Cu2SrSe2 (P-3m1)

Cu2SrSe2 was derived from Li2SrSe2 (P-3m1; itself a constructed crystal) by replacing Li by Cu.

How was it computed?
PBEsol: plane-wave DFT (VASP), gave the structure
HSE06: hybrid DFT (VASP), relaxed for itself
MACE-MPA-0+D3(BJ): machine-learned potential, relaxed for itself
r2SCAN: meta-GGA DFT (GPAW), relaxed for itself

Computing times, on virtual CPUs of a shared Intel Xeon server
Method | k-points | One run
PBEsol (VASP) | 6×6×3 | not given
r2SCAN (GPAW) | 6×6×3 | 77 s on 2 CPUs
TASK (GPAW) | 6×6×3 | 41 s on 2 CPUs
HSE03 (VASP) | 5×5×3 | not given
HSE06 (VASP) | 5×5×3 | not given
RPA@r2SCAN (VASP) | n/a | not given
MACE-MPA-0+D3(BJ) | n/a | under 1 s on 1 CPU
One run is the wall time to compute the 5-atom cell from scratch, at fixed geometry with those k-points, plus any analysis of its bands, orbitals and charges, which differs between methods. Semilocal runs correct the energies, forces and stresses of HSE03 (VASP) and HSE06 (VASP) for a coarse k-mesh, and a single run's time leaves them out. The RPA's time for a cell covers about twenty starts of its program, on the primitive cell and several k-meshes, which count as one run.

The HSE06 k-mesh is coarse, which can put its gap about 0.05 eV off.

What does the calculation predict?
Property | PBEsol | HSE06 | MACE-MPA-0+D3(BJ) | r2SCAN
Band gap (eV) | 0.48 | 1.66 | n/a | 0.92
Formation energy (eV/atom) | −0.843 | −1.052 | −0.858 | −0.980
Volume per atom (Å³) | 20.38 | 21.48 | 20.51 | 21.17
Harmonic-mean electron mass (m_e) | 0.078 | 0.148 | n/a | 0.128
Harmonic-mean hole mass (m_e) | 0.18 | 0.32 | n/a | 0.29
Highest TO phonon at Γ (cm⁻¹) | 190 | n/a | 183 | 187

In PBEsol the gap is direct; the valence edge is mainly Cu d and Se p.

What is known of its stability?
At 0 K, PBEsol finds it unstable against strain. The RPA's numerical error is about 5 meV per atom in a crystal with a clear gap and 15 in one without, or at times three times that, so it doesn't resolve smaller differences. In RPA@r2SCAN (VASP), at the PBEsol geometry and so with some strain energy, this crystal's formation energy from the elements is −1.043 eV/atom.

Where are the atoms?
data_Cu2SrSe2
_symmetry_space_group_name_H-M 'P-3m1'
_symmetry_Int_Tables_number 164
_cell_length_a 4.116
_cell_length_b 4.116
_cell_length_c 6.945
_cell_angle_alpha 90
_cell_angle_beta 90
_cell_angle_gamma 120
loop_
_atom_site_label
_atom_site_fract_x
_atom_site_fract_y
_atom_site_fract_z
Cu1 0.3333 0.6667 0.3695
Se1 0.6667 0.3333 0.2726
Sr1 0 0 0